Relaxed crystal structures

Ti5In2O2 (Imma), relaxed in r2SCAN:
{"group": "Imma", "cell": {"a": 5.937, "b": 15.974, "c": 6.029}, "sites": [["Ti", "4c", 0.25, 0.25, 0.25], ["Ti", "8g", 0.25, -0.0036, 0.25], ["Ti", "8h", 0, 0.1285, 0.9891], ["In", "8h", 0, 0.1288, 0.4994], ["O", "4a", 0, 0, 0], ["O", "4e", 0, 0.25, 0.0119]]}

Ti5In2O2 (Imma), relaxed in PBEsol:
{"group": "Imma", "cell": {"a": 5.861, "b": 15.946, "c": 5.934}, "sites": [["Ti", "4c", 0.25, 0.25, 0.25], ["Ti", "8g", 0.25, -0.0033, 0.25], ["Ti", "8h", 0, 0.1287, 0.9903], ["In", "8h", 0, 0.1292, 0.5004], ["O", "4a", 0, 0, 0], ["O", "4e", 0, 0.25, 0.0066]]}
